Relaxed structures: I4/mcm AgAuF4(110) on I-42d CuGaSe2(110)

1 cell of AgAuF4(110) on 1 of CuGaSe2(110), with [1-11] along [1-11]; the film is strained by +2.2% and −0.5% in the plane and −0.6% along its normal. The learned potential PET-MAD placed the film on the substrate, for up to three pairs of terminations. DFT then relaxed up to 6 Å on each side of the interface, with the rest of the substrate held and the rest of the film rigid, and the same atoms of each slab alone.

The interface (12 Ag, 12 Au, 12 Cu, 48 F, 12 Ga and 24 Se atoms), relaxed in r2SCAN+rVV10:
120
Lattice="6.7912 0 0 -2.1829 6.4309 0 0 0 60.48" pbc="T T F"
Se 3.39 2.473 6.792
Se -1.146 5.7 7.133
Ga 3.076 0.388 7.712
Cu 5.298 3.41 7.737
Cu 2.5 3.028 8.933
Ga 6.724 0.004 9.131
Se 0.098 2.423 9.146
Se 2.306 5.522 9.142
Se 3.437 2.401 11.077
Ga -1.067 3.226 11.101
Se -1.071 5.647 11.121
Cu 1.205 6.423 11.087
Cu 0 0 13.08
Se 0.021 2.399 13.095
Ga 2.304 3.215 13.08
Se 2.343 5.639 13.065
Se -1.07 5.615 15.043
Ga 3.396 0 15.058
Se 3.435 2.424 15.073
Cu -1.091 3.215 15.058
Ga 0 0 17.036
Se 0.039 2.424 17.021
Cu 2.304 3.215 17.036
Se 2.326 5.615 17.051
Cu 3.396 0 19.014
Se 3.417 2.399 18.999
Ga -1.091 3.215 19.014
Se -1.052 5.639 19.029
Cu 0 0 20.992
Se 0.021 2.399 21.007
Ga 2.304 3.215 20.992
Se 2.343 5.639 20.976
Ga 3.396 0 22.97
Se 3.435 2.424 22.985
Cu -1.091 3.215 22.97
Se -1.07 5.615 22.954
Ga 0.025 0.014 24.946
Se -0.01 2.429 24.928
Cu 2.271 3.197 24.962
Se 2.354 5.609 24.962
Ga 5.576 3.208 26.907
Se -0.907 5.628 26.861
Cu 3.632 0.007 27.02
Se 3.285 2.406 26.995
Cu 6.447 0.046 28.283
Ga 1.942 3.436 28.803
Se -0.217 2.369 28.896
Se 2.265 5.748 29.149
Ag 4.548 4.516 30.112
F 2.268 3.035 30.691
F -0.1 4.821 30.76
F 5.014 2.835 31.974
F 3.484 0.561 32.149
Au 5.383 0.92 32.109
F 0.503 1.245 32.089
Au 1.065 3.973 32.091
F 3.571 5.434 32.23
F 2.207 3.179 33.472
F -0.079 4.795 33.457
Ag 2.056 0.8 34.027
Ag 4.422 4.059 34.081
F 6.632 0.029 34.68
F 4.381 1.651 34.667
Au 5.495 0.835 36.047
F 1.276 2.116 36.042
F -0.926 3.701 36.036
Au 0.998 4.053 36.042
F 2.924 4.418 36.045
F 0.727 5.993 36.037
F 6.574 0.047 37.467
F 4.395 1.621 37.453
Ag 2.088 0.837 38.019
Ag 4.393 4.052 38.017
F 2.082 3.275 38.582
F -0.085 4.832 38.587
F 3.562 0.486 39.99
Au 5.485 0.838 39.996
F 0.62 1.202 39.999
F 5.214 2.777 39.991
Au 1.008 4.05 40
F 3.58 5.331 39.996
F 2.087 3.262 41.421
F -0.092 4.836 41.407
Ag 2.089 0.837 41.97
Ag 4.392 4.052 41.972
F 6.569 0.06 42.535
F 4.402 1.616 42.54
F 1.276 2.116 43.949
F -0.926 3.701 43.943
Au 0.998 4.053 43.949
F 0.727 5.993 43.944
Au 5.495 0.835 43.954
F 2.924 4.418 43.953
F 6.574 0.047 45.375
F 4.395 1.621 45.36
Ag 2.088 0.837 45.926
Ag 4.393 4.052 45.924
F 2.082 3.275 46.489
F -0.085 4.832 46.493
F 3.562 0.486 47.897
Au 5.485 0.838 47.903
F 0.62 1.202 47.906
F 5.214 2.777 47.898
Au 1.008 4.05 47.907
F 3.58 5.331 47.903
F 2.156 3.249 49.267
F -0.131 4.853 49.275
Ag 2.094 0.838 49.837
Ag 4.405 4.052 49.984
F 6.663 0.163 50.669
F 4.315 1.519 50.68
F 1.383 2.158 51.814
F -0.89 3.667 51.836
Au 1.005 4.053 51.813
F 2.899 4.444 51.821
F 0.624 5.948 51.81
Au 5.493 0.836 52.083
F -0.075 0.218 53.479
F 4.28 1.447 53.493
Ag 2.1 0.837 53.629

The strained slab of I4/mcm AgAuF4(110) alone (12 Ag, 12 Au and 48 F atoms), relaxed in r2SCAN+rVV10:
72
Lattice="6.7912 0 0 -2.1829 6.4309 0 0 0 38.4" pbc="T T F"
Ag 4.375 4.048 7.581
F 2.203 3.451 7.728
F -0.248 4.666 7.732
Au 0.982 4.064 9.13
F 3.58 0.476 9.377
Au 5.481 0.847 9.394
F 0.59 1.219 9.38
F 5.093 2.746 9.399
F 3.683 5.379 9.387
F 2.16 3.383 10.531
F -0.188 4.756 10.531
Ag 2.084 0.854 11.233
Ag 4.378 4.069 11.347
F 6.622 0.048 11.912
F 4.343 1.657 11.902
Au 5.477 0.853 13.274
F 1.258 2.134 13.269
F -0.944 3.719 13.263
Au 0.98 4.071 13.27
F 2.905 4.436 13.273
F 0.708 6.011 13.264
F 6.556 0.065 14.694
F 4.376 1.639 14.68
Ag 2.07 0.855 15.246
Ag 4.375 4.07 15.244
F 2.064 3.293 15.809
F -0.104 4.85 15.814
F 3.543 0.504 17.217
Au 5.467 0.856 17.223
F 0.601 1.22 17.226
F 5.195 2.795 17.218
Au 0.99 4.068 17.227
F 3.562 5.349 17.223
F 2.069 3.28 18.648
F -0.111 4.854 18.634
Ag 2.07 0.855 19.198
Ag 4.374 4.07 19.199
F 6.551 0.078 19.763
F 4.383 1.634 19.767
Au 5.477 0.853 21.181
F 1.258 2.134 21.176
F -0.944 3.719 21.17
Au 0.98 4.071 21.177
F 2.905 4.436 21.18
F 0.708 6.011 21.171
F 6.556 0.065 22.602
F 4.376 1.639 22.587
Ag 2.07 0.855 23.153
Ag 4.375 4.07 23.151
F 2.064 3.293 23.716
F -0.104 4.85 23.721
F 3.543 0.504 25.124
Au 5.467 0.856 25.13
F 0.601 1.22 25.133
F 5.195 2.795 25.125
Au 0.99 4.068 25.134
F 3.562 5.349 25.13
F 2.138 3.267 26.494
F -0.15 4.871 26.502
Ag 2.075 0.856 27.064
Ag 4.387 4.07 27.211
F 6.645 0.181 27.896
F 4.296 1.537 27.907
F 1.364 2.176 29.041
Au 0.987 4.071 29.04
F 2.88 4.462 29.048
F 0.605 5.966 29.037
F -0.909 3.685 29.063
Au 5.474 0.854 29.31
F 6.698 0.236 30.706
F 4.262 1.465 30.72
Ag 2.081 0.855 30.856
